Relaxed structures: amorphous Sb26In17Te30Se27

A learned potential made each cell by melting and quenching, and DFT then relaxed it at 0 K.

A cell of the glass, with its volume free (In17Sb25Se26Te29), relaxed in r2SCAN+rVV10:
97
Lattice="14.6726 0 0 0 14.6726 0 0 0 14.6726" pbc="T T T"
Sb 3.218 1.004 0.043
In 5.735 8.839 -0.001
Te 10.126 1.83 0.062
Te 5.296 3.008 0.439
Se 14.302 0.428 1.017
Se 2.112 4.246 0.997
Te 8.403 8.482 0.984
Se 1.933 11.478 0.965
Te 12.571 11.494 1.263
Se 5.265 11.019 1.599
Sb 10.063 13.828 1.687
Se 3.953 7.268 1.777
Se 8.135 4.712 1.93
In 12.495 8.739 1.899
Te 12.806 4.216 1.977
Se 0.372 8.252 2.209
In 1.005 13.423 2.476
In 0.655 5.718 2.581
In 3.114 9.686 2.598
Te 3.639 14.518 2.624
Te 7.648 0.308 2.823
In 9.519 2.596 2.823
Sb 13.833 1.782 3.22
Sb 5.349 3.077 3.244
Se 11.11 7.327 3.568
Sb 5.079 5.969 3.716
Sb 7.892 6.643 3.676
In 6.797 11.084 3.703
Te 9.571 11.509 3.655
Sb 2.534 2.489 3.803
Te 11.389 0.595 4.012
Se 10.466 4.261 4.834
Se 0.151 13.249 4.922
Se 2.611 10.094 5.097
Te 1.54 4.993 5.191
Sb 0.048 10.598 5.263
Te 6.264 8.872 5.445
Te 5.654 12.952 5.512
Sb 11.216 8.586 5.827
Sb 8.15 4.928 6.04
Sb 3.626 6.954 6.003
Sb 8.768 1.095 6.247
Se 3.197 1.696 6.23
Te 13.71 7.26 6.171
Se 13.597 2.519 6.306
Sb 9.072 12.804 6.466
In 2.525 13.496 6.847
Te 11.736 12.459 7.242
In 11.538 4.022 7.291
Sb 5.323 10.826 7.351
Te 9.806 6.681 7.554
Te 6.329 1.135 7.655
In 12.657 0.378 7.754
In 1.172 2.37 7.782
Te 5.501 5.963 7.896
Te 0.333 10.913 8.062
Se 10.329 1.73 8.266
Sb 8.009 10.311 8.355
Sb 14.603 8.151 8.694
Te 1.324 4.887 9.049
Te 0.451 0.005 9.097
In 6.062 3.434 9.169
Te 7.951 12.92 9.392
Se 4.174 12.918 9.624
Se 12.262 8.398 9.787
Te 3.696 8.982 9.844
Te 12.595 3.962 9.961
Te 8.241 4.983 10.112
Se 3.907 2.336 10.318
Sb 6.872 8.653 10.506
In 5.156 0.164 11.151
Se 11.669 0.339 11.195
Sb 10.114 3.219 11.289
In 12.468 6.413 11.465
Se 7.601 1.103 11.594
Se 9.386 8.644 11.59
Sb 3.652 11.265 11.62
In 9.542 13.498 11.594
Sb 2.012 4.076 11.673
Se 11.556 11.5 11.741
Sb 3.344 7.158 12.015
Te 0.191 2.004 12.309
Te 6.399 10.709 12.381
Te 0.533 12.718 12.502
Te 0.195 6.289 12.935
Se 10.766 5.092 13.125
Te 5.91 6.303 13.122
Sb 12.564 13.517 13.117
In 8.758 6.809 13.403
Se 4.746 13.858 13.598
Sb 10.316 10.193 13.742
Se 3.051 9.001 13.76
Se 11.97 8.169 14.021
Se 8.591 12.877 14.077
Sb -0.001 10.454 14.178
Sb 7.437 0.702 14.3
In 14.53 3.767 14.42

A cell of the glass, with its volume free (In17Sb27Se28Te31), relaxed in r2SCAN+rVV10:
103
Lattice="14.987 0 0 0 14.987 0 0 0 14.987" pbc="T T T"
Sb 8.339 0.212 0.11
Te 3.549 6.793 0.129
Se 10.63 13.847 0.122
In 9.244 11.575 0.837
Te 11.344 9.611 0.984
Sb 12.193 3.739 1.261
Sb 9.828 6.938 1.296
Se 7.013 13.193 1.32
In 0.547 13.589 1.642
Se 13.846 0.868 1.707
Se 2.018 2.054 1.691
Se 2.711 11.749 1.808
Te 9.36 4.116 1.945
Sb 5.55 4.353 1.889
Sb 14.19 7.213 2.041
Se 13.528 12.044 2.241
In 1.51 9.321 2.254
Te 6.816 9.201 2.504
In 11.897 14.183 2.57
Sb 2.732 4.223 2.887
Se 6.371 2.088 3.059
Se 13.647 4.821 3.149
Sb 3.978 0.373 3.367
Te 9.774 0.874 3.715
Se 3.214 7.777 3.672
Te 9.913 11.759 3.8
In 7.865 13.694 3.829
Te 10.87 7.219 4.14
Se 1.501 14.24 4.12
Sb 14.738 1.243 4.161
Te 14.314 9.125 4.229
In 8.806 9.187 4.475
Te 6.579 5.503 4.645
In 5.033 9.455 4.724
Sb 9.514 4.796 4.921
Te 3.187 2.478 5.139
Se 13.109 14.437 5.132
Te 5.734 14.41 5.53
Sb 6.199 2.623 5.669
Te 3.249 11.47 5.718
Se 12.021 3.274 5.76
In 1.477 8.201 5.817
Sb 10.969 0.857 6.341
Te 1.331 5.283 6.379
Te 7.126 9.262 6.804
Sb 13.604 11.458 6.993
Te 9.043 13.21 7.124
Se 8.678 2.336 7.283
In 6.902 6.453 7.278
Te 11.334 9.818 7.266
Se 3.757 8.208 7.37
Se 9.528 6.13 7.453
Se 14.492 1.963 7.943
In 11.096 4.052 8.092
Te 0.002 9.362 8.328
In 2.566 10.486 8.279
Se 1.919 14.072 8.305
Se 5.317 4.68 8.366
Sb 3.098 6.02 8.618
In 8.064 0.196 8.792
Sb 14.935 4.408 8.783
Se 12.896 5.879 8.786
Sb 9.432 11.023 8.976
Se 5.485 0.788 9.061
Te 13.066 13.353 9.065
Sb 1.132 1.037 9.791
Se 6.342 12.187 9.82
In 4.037 13.46 9.807
Se 11.46 2.247 9.964
Te 10.007 7.977 10.206
Se 5.535 7.861 10.488
Te 7.906 4.076 10.8
Se 2.822 11.169 10.808
Sb 11.18 12.365 10.95
Se 9.254 14.959 11.115
Se 1.627 7.926 11.307
In 7.808 6.875 11.395
In 5.329 10.392 11.368
Te 3.079 4.239 11.459
Sb 5.731 1.402 11.607
Sb 10.7 4.037 11.642
Sb 13.915 0.21 11.704
Te 12.942 10.144 11.67
Sb 0.6 5.648 11.947
Te 3.295 0.032 12.24
In 3.84 6.918 12.332
Sb 7.293 14.012 12.541
Sb 10.697 8.85 12.878
Te 8.741 10.908 12.964
Te 14.212 2.672 13.16
Te 0.356 13.468 13.54
Se 10.085 2.596 13.724
In 7.793 3.959 13.742
Sb 1.977 2.818 14.034
Te 5.346 10.051 14.129
Te 7.493 6.731 14.166
Sb 2.93 11.478 14.163
Se 4.295 13.832 14.273
Sb 13.219 11.394 14.507
Te 5.443 2.639 14.592
Te 0.221 9.341 14.63
Te 12.02 6.095 14.652
Sb 1.09 5.477 14.877

A cell of the glass, with its volume free (In17Sb25Se26Te29), relaxed in r2SCAN+rVV10:
97
Lattice="14.8242 0 0 0 14.8242 0 0 0 14.8242" pbc="T T T"
Sb 10.767 12.211 0.209
Se 5.094 10.492 0.279
Te 8.883 0.865 0.686
Te 0.499 8.531 0.901
Te 11.611 9.66 1.022
In 6.144 1.13 1.243
Sb 0.367 5.712 1.352
Te 5.932 6.973 1.44
In 1.614 14.526 1.461
Se 13.554 0.184 1.618
Te 1.773 2.556 1.621
Sb 8.863 8.119 1.608
In 4.392 4.37 1.832
Se 1.108 11.84 1.782
Te 4.54 13.987 2.307
Te 11.652 3.546 2.359
Sb 11.32 13.806 2.472
In 13.788 10.227 2.791
Sb 5.384 10.769 2.857
Te 8.299 11.055 2.918
Sb 2.538 8.863 3.109
Sb 9.373 1.504 3.41
Te 6.881 3.15 3.395
Se 2.259 6.315 3.537
Sb 13.885 2.03 3.552
Se 12.969 7.28 3.747
Se 9.103 6.578 3.84
Se 12.228 12.037 4.227
Sb 6.229 8.365 4.379
Sb 11.303 5.448 4.523
Te 1.026 14.467 4.533
Se 0.685 9.667 4.789
Te 7.923 14.136 4.895
Sb 5.168 0.205 5.18
In 0.282 6.892 5.282
Se 12.23 1.026 5.356
Se 3.985 8.609 5.634
Te 3.604 3.967 5.678
Sb 7.595 10.584 5.673
Te 4.231 12.397 5.91
Sb 13.386 13.667 6.038
Te 14.204 4.274 6.075
In 6.587 3.387 6.269
Te 10.02 9.544 6.442
Sb 2.391 0.725 6.72
Se 9.303 2.81 6.702
Se 6.894 5.946 6.99
In 4.089 6.376 7.185
Sb 1.564 3.398 7.611
Sb 8.432 0.387 7.688
Se 11.082 13.783 7.68
Se 5.869 1.34 7.789
Te 10.647 6.436 7.829
Se 1.396 7.063 7.78
Sb 1.831 13.07 8.123
Te 13.326 10.071 8.398
Sb 2.183 9.486 8.492
In 10.564 11.332 8.52
In 5.204 11.853 8.539
In 10.883 3.808 8.636
Se 7.733 12.418 8.578
Te 13.081 2.076 9.003
Te 4.934 9.102 9.067
In 12.645 7.504 9.401
Sb 6.974 5.203 9.514
Te 4.262 5.454 9.934
Se 14.594 13.531 9.879
Se 3.597 13.313 9.964
In 11.453 14.713 10.272
Se 14.356 5.734 10.384
Te 8.099 7.781 10.356
Se 8.985 0.923 10.561
In 14.466 11.018 10.819
Se 1.663 9.378 11.016
In 8.304 13.266 11.006
Se 10.692 12.095 11.082
Te 1.4 2.409 11.341
Se 10.441 3.948 11.271
Sb 13.209 3.336 11.655
Se 11.893 8.344 11.854
In 10.089 6.445 11.986
In 0.23 14.778 12.179
Sb 6.302 8.752 12.41
Se 6.204 12.909 12.433
Sb 14.224 7.125 12.64
Te 12.426 0.612 12.915
Se 13.959 11.569 13.305
Sb 6.284 6.093 13.613
Te 8.652 9.773 13.582
Te 2.511 13.93 13.554
In 2.598 3.06 13.778
Te 5.404 2.71 13.912
Te 2.336 5.883 14.063
Sb 1.594 11.224 14.084
Te 12.893 5.276 14.271
Te 8.999 5.707 14.458
Sb 7.235 12.015 14.625

A cell of the glass, with its volume free (In17Sb27Se28Te31), relaxed in r2SCAN+rVV10:
103
Lattice="14.9911 0 0 0 14.9911 0 0 0 14.9911" pbc="T T T"
Te 5.147 12.799 0.696
Te 8.085 4.573 0.933
Te 1.044 1.262 1.105
In 1.331 11.27 1.147
Se 5.063 2.039 1.155
Se 10.036 10.857 1.234
Te 11.588 7.065 1.302
Se 8.734 0.665 1.399
Te 6.976 8.401 1.538
Se 13.926 10.114 1.579
Te 3.222 9.308 1.723
Se 11.662 2.957 1.94
Sb 3.069 3.512 2.183
Te 0.319 5.386 2.223
In 6.249 14.985 2.247
In 8.994 2.987 3.147
Sb 6.773 10.831 3.118
Te 12.287 13.812 3.148
In 0.009 14.825 3.305
Te 4.597 5.766 3.529
Se 1.386 12.572 3.462
Sb 13.686 3.543 3.638
In 13.909 11.514 3.92
Se 2.314 2.199 4.294
Se 1.118 8.916 4.285
In 1.866 6.445 4.401
Se 4.593 10.728 4.428
Sb 10.069 11.361 4.429
Se 6.667 2.492 4.555
Te 8.866 5.875 4.608
Te 7.396 13.809 4.639
Te 12.738 5.876 4.857
Se 8.2 9.666 4.98
Te 12.123 9.592 5.11
Se 10.325 1.867 5.234
Se 14.684 0.73 5.724
Sb 6.31 5.245 5.837
In 12.149 14.898 5.966
Sb 8.054 1.204 6.341
In 5.418 12.355 6.275
Te 3.046 13.819 6.429
Sb 3.267 3.174 6.521
Se 5.383 7.768 6.506
Sb 10.731 5.003 6.593
In 0.641 9.451 6.739
Te 14.74 12.171 6.864
Te 1.524 5.391 6.958
Te 10.235 12.712 6.959
Te 13.873 7.61 7.917
Sb 12.394 11.03 7.963
In 7.084 9.071 8.073
Te 3.048 9.751 8.205
Sb 1.264 1.884 8.272
Se 9.665 9.282 8.353
Se 6.335 11.543 8.567
Sb 8.345 3.464 8.708
Se 8.027 6.06 8.724
Sb 10.568 6.889 8.837
Sb 3.868 7.047 8.842
Sb 12.368 0.585 8.864
Te 5.672 0.747 8.896
Sb 3.054 14.699 9.087
Sb 5.538 3.472 9.406
Se 9.902 0.764 9.658
Se 12.07 3.651 9.655
Sb 8.479 13.499 9.654
Se 12.613 13.12 9.807
Sb 1.699 11.675 10.012
Te 1.671 3.78 10.357
In 14.786 7.909 10.505
Te 5.782 8.371 10.662
Sb 10.397 11.737 11.037
In 9.859 3.624 11.15
Se 2.331 7.677 11.215
Te 14.378 10.569 11.187
In 14.048 3.681 11.403
Se 13.16 6.32 11.759
Se 5.817 3.528 11.964
Se 13.847 0.868 12.089
In 6.534 6.046 12.086
Sb 0.876 14.188 12.084
Te 7.28 14.498 12.231
Te 3.3 11.335 12.308
Te 9.325 6.211 12.437
Te 8 10.619 12.621
Te 2.959 0.943 12.71
In 4.626 13.712 13.036
Se 11.873 9.462 13.1
Sb 1.954 6.021 13.178
Te 10.982 13.468 13.24
Se 10.177 2.124 13.294
Se 13.749 3.898 14.068
In 13.349 7.469 14.124
Te 4.612 6.349 14.347
Sb 7.748 2.117 14.392
Sb 8.374 12.78 14.396
Te 14.857 13.035 14.487
Se 0.87 7.885 14.581
Sb 9.641 8.799 14.621
Sb 5.022 9.217 14.609
Sb 13.48 1.436 14.772
Sb 10.824 4.614 14.864
In 12.322 11.389 14.853

A cell of the glass, with its volume free (In17Sb25Se26Te29), relaxed in r2SCAN+rVV10:
97
Lattice="14.6133 0 0 0 14.6133 0 0 0 14.6133" pbc="T T T"
Se 8.334 12.546 0.426
Sb 9.314 4.388 0.642
Te 13.673 10.637 0.583
Se 0.812 0.074 0.811
Sb 6.451 4.044 0.841
In 10.898 11.466 0.811
In 3.516 0.524 0.89
In 8.727 8.302 0.909
Se 4.281 12.654 0.916
In 9.027 0.369 1.206
Te 11.795 14.155 1.371
Se 6.501 1.247 1.581
Se 14.353 3.856 1.861
Te 3.329 8.466 1.924
In 1.586 6.048 1.98
Se 6.92 9.791 2.172
In 12.425 5.88 2.483
Se 14.259 7.789 2.721
Te 10.131 2.739 2.768
Te 9.722 6.692 2.981
Sb 3.339 11.893 3.144
Te 3.207 1.84 3.42
In 5.703 7.781 3.39
Te 5.948 4.971 3.49
Te 10.757 10.344 3.469
Se 14.209 11.903 3.706
In 1.414 14.038 3.752
In 5.708 0.599 3.968
In 11.749 12.979 4.034
In 8.121 11.27 4.112
Se 8.983 13.877 4.1
Se 2.06 5.342 4.524
Se 13.866 0.836 4.569
In 0.215 3.311 4.622
Te 5.439 12.584 4.938
Sb 8.696 3.906 4.964
Se 12.775 4.923 5.028
Sb 0.113 6.981 5.292
Te 2.252 9.21 5.595
Se 6.907 2.004 5.832
Se 5.715 8.624 5.873
In 0.17 11.147 6.123
Te 10.658 2.157 6.355
Sb 8.768 0.128 6.596
Se 8.517 10.636 6.754
Te 1.848 13.346 6.832
Se 1.43 2.636 6.976
Te 11.632 13.338 7.012
Te 12.796 9.365 7.081
Te 10.173 6.244 7.197
In 7.915 8 7.163
Sb 14.438 0.635 7.354
Te 4.18 4.37 7.358
Te 6.837 5.135 7.654
Sb 3.333 7.584 7.738
Sb 10.708 10.974 8.177
Te 0.815 6.269 8.356
Te 4.69 0.866 8.733
Se 5.925 12.127 8.781
Sb 9.604 3.927 8.97
Se 12.224 3.324 9.573
Se 3.228 9.49 9.714
Sb 7.292 1.285 9.836
Sb 0.954 3.693 9.834
Se 7.87 8.559 9.794
Sb 14.364 8.885 9.935
Sb 3.946 3.777 10.146
Sb 1.944 11.881 10.096
In 5.768 10.01 10.233
In 6.837 6.211 10.394
Te 12.004 7.391 10.426
Sb 8.32 13.17 10.361
Te 0.561 0.46 10.544
Sb 4.455 13.346 10.573
Se 4.295 6.337 10.891
Te 12.698 11.069 11.021
In 12.507 1.164 11.137
Se 8.941 5.007 11.299
Te 10.655 13.88 11.927
Sb 12.367 4.879 12.043
Se 0.357 4.945 12.147
Sb 6.374 2.689 12.288
Te 1.016 8.446 12.587
Te 3.871 1.402 12.832
Sb 1.999 11.123 12.9
Te 5.847 10.467 12.97
Sb 6.805 13.111 12.961
Sb 14.087 12.506 13.11
Sb 12.53 8.735 13.167
Te 9.054 2.033 13.433
Se 12.506 2.278 13.609
Se 9.931 9.658 13.647
Sb 4.084 7.535 13.898
Te 6.896 6.684 13.984
Sb 0.409 2.439 14.286
Se 12.285 6.356 14.405
Te 3.083 4.988 14.479

A cell of the glass, with its volume free (In17Sb27Se28Te31), relaxed in r2SCAN+rVV10:
103
Lattice="14.9541 0 0 0 14.9541 0 0 0 14.9541" pbc="T T T"
Sb 5.019 11.969 0.137
Sb 7.052 6.425 0.338
Sb 1.152 5.866 0.373
Te 7.842 11.403 0.356
Se 4.506 6.836 0.621
Sb 1.722 9.762 0.64
Te 5.476 1.402 0.655
In 0.123 0.276 0.99
Se 9.62 8.261 1.225
Te 12.903 2.155 1.356
Se 9.925 4.561 1.383
Sb 12.336 7.759 1.402
Se 0.477 7.917 2
Sb 11.422 12.315 2.149
Se 13.949 12.896 2.252
Sb 10.845 0.535 2.403
Sb 5.195 14.167 2.476
Sb 6.138 3.172 2.733
Sb 2.332 11.496 2.942
Sb 14.815 3.93 3.019
Te 5.043 10.448 2.992
In 8.95 2.678 3.055
Se 7.781 13.708 3.068
Sb 4.53 7.651 3.154
Te 1.894 14.925 3.175
Te 12.524 9.876 3.466
Te 2.761 4.634 3.676
Te 7.193 7.074 3.974
Sb 8.344 9.685 4.007
Te 13.08 5.747 4.284
Te 5.481 1.314 4.734
In 2.665 2.075 4.877
Te 10.888 12.827 4.926
Se 1.231 10.343 5.017
Te 12.707 0.029 5.089
Se 14.659 2.449 5.146
Sb 10.777 8.554 5.308
Se 9.864 3.788 5.499
Sb 1.721 6.893 5.587
In 7.265 13.197 5.568
Te 4.461 12.876 5.774
Sb 13.893 8.28 6.217
Te 3.925 8.564 6.394
Sb 0.163 12.276 6.429
In 10.806 1.535 6.527
Te 7.682 10.565 6.679
Te 5.513 4.311 6.754
In 13.86 4.442 6.863
Te 8.359 0.275 7.333
Se 1.672 4.965 7.332
Sb 10.657 10.753 7.342
Se 2.231 1.601 7.473
In 8.267 4.547 7.478
Se 13.593 10.594 7.711
In 5.656 6.928 7.846
In 3.585 14.307 7.959
Se 8.255 7.1 8.063
Te 12.856 6.685 8.3
Te 12.712 2.272 8.475
In 4.265 2.759 8.746
Te 1.673 12.436 8.927
In 9.163 13.636 9.517
Sb 3.466 9.544 9.699
Te 5.422 0.446 9.761
In 1.984 5.975 9.792
Te 0.834 8.513 9.757
Se 11.792 13.724 9.833
Te 10.745 9.292 9.868
Te 8.619 3.293 10.004
Sb 11.441 4.229 10.257
Se 4.534 7.139 10.251
Te 7.71 11.287 10.476
Se 1.252 0.918 10.803
Te 14.531 4.635 10.819
Sb 4.957 12.317 10.947
Te 3.725 4.046 11.236
In 12.009 11.423 11.159
Sb 7.784 5.915 11.431
Se 8.608 0.19 11.618
Se 14.568 11.057 11.797
In 0.54 13.523 11.89
Se 3.951 10.304 12.208
Se 11.827 2.567 12.265
Sb 14.025 7.177 12.377
In 11.165 14.829 12.383
In 14.51 2.285 12.521
Te 10.362 6.321 12.477
Sb 3.104 1.521 12.568
In 8.19 12.866 12.926
Se 5.487 13.721 13.094
Se 1.548 7.314 13.168
Se 7.011 8.121 13.256
Se 10.877 12.32 13.371
Se 13.656 14.778 13.433
Se 6.846 4.366 13.515
Sb 9.336 9.268 13.829
Sb 9.479 3.518 14.061
Se 12.772 9.202 14.24
Se 1.43 2.549 14.369
Te 1.939 13.336 14.41
Te 13.435 5.304 14.503
Sb 14.472 11.454 14.679
Te 9.404 0.697 14.917
